Relaxed structures: Y4ZnP4O

In Y4ZnP4O, one O atom in 4 was replaced by N, F or Cl. All runs used one cell of 40 atoms, in which the atoms and the lattice relaxed.

N substituting for O in Y4ZnP4O (P-43m), 1 in 4, relaxed in PBEsol (Quantum ESPRESSO):
{"group": "I-43m", "cell": {"a": 11.688}, "sites": [["N", "2a", 0, 0, 0], ["O", "6b", 0, 0, 0.5], ["P", "8c", 0.136, 0.136, 0.864], ["P", "24g", 0.1344, 0.3643, 0.6357], ["Y", "8c", 0.1086, 0.1086, 0.1086], ["Y", "24g", 0.1094, 0.1094, 0.6101], ["Zn", "8c", 0.2488, 0.2488, 0.2488]]}

F substituting for O in Y4ZnP4O (P-43m), 1 in 4, relaxed in PBEsol (Quantum ESPRESSO):
{"group": "I-43m", "cell": {"a": 11.68}, "sites": [["F", "2a", 0, 0, 0], ["O", "6b", 0, 0, 0.5], ["P", "8c", 0.1323, 0.1323, 0.8677], ["P", "24g", 0.1348, 0.3635, 0.6365], ["Y", "8c", 0.1149, 0.1149, 0.1149], ["Y", "24g", 0.1089, 0.3908, 0.3908], ["Zn", "8c", 0.2465, 0.2465, 0.7535]]}

Cl substituting for O in Y4ZnP4O (P-43m), 1 in 4, relaxed in PBEsol (Quantum ESPRESSO):
{"group": "I-43m", "cell": {"a": 11.768}, "sites": [["Cl", "2a", 0, 0, 0], ["O", "6b", 0, 0, 0.5], ["P", "8c", 0.133, 0.133, 0.867], ["P", "24g", 0.1329, 0.3621, 0.6379], ["Y", "8c", 0.1229, 0.1229, 0.1229], ["Y", "24g", 0.1083, 0.1083, 0.6095], ["Zn", "8c", 0.244, 0.244, 0.756]]}
